Relaxed surfaces of BeCaO2 (I-42d)

Miller indices refer to the conventional cell with roughly a = 5.0 Å, c = 6.5 Å. A slab's termination, or an adsorbate's site, needn't be the most stable one. Unless it was free, the lattice is the bulk crystal's, which may come from another functional.

A (110) slab (6 Be, 6 Ca and 12 O atoms), relaxed in r2SCAN:
24
Lattice="4.7832 0 0 -0.4836 4.7587 0 0 0 24.6062" pbc="T T F"
O 3.454 4.698 7.577
Ca 4.265 2.21 7.668
Be 2.565 0.152 8.245
O 1.71 1.476 8.278
O 1.756 3.926 9.395
Ca -0.358 4.743 9.644
Be 2.118 2.356 9.66
O 3.74 1.979 9.934
O 1.345 1.983 11.064
Be -0.226 2.326 11.4
Ca 2.494 0.061 11.469
O 4.011 3.829 11.809
O 4.253 1.45 12.797
Ca 2.252 2.44 13.137
Be -0.468 4.706 13.206
O 1.103 4.363 13.542
O 3.498 4.358 14.672
Be 1.876 4.736 14.946
Ca -0.117 2.363 14.962
O 1.998 1.547 15.211
O 1.468 3.856 16.328
Be 2.324 2.531 16.361
Ca 4.024 4.589 16.938
O 3.696 2.319 17.029
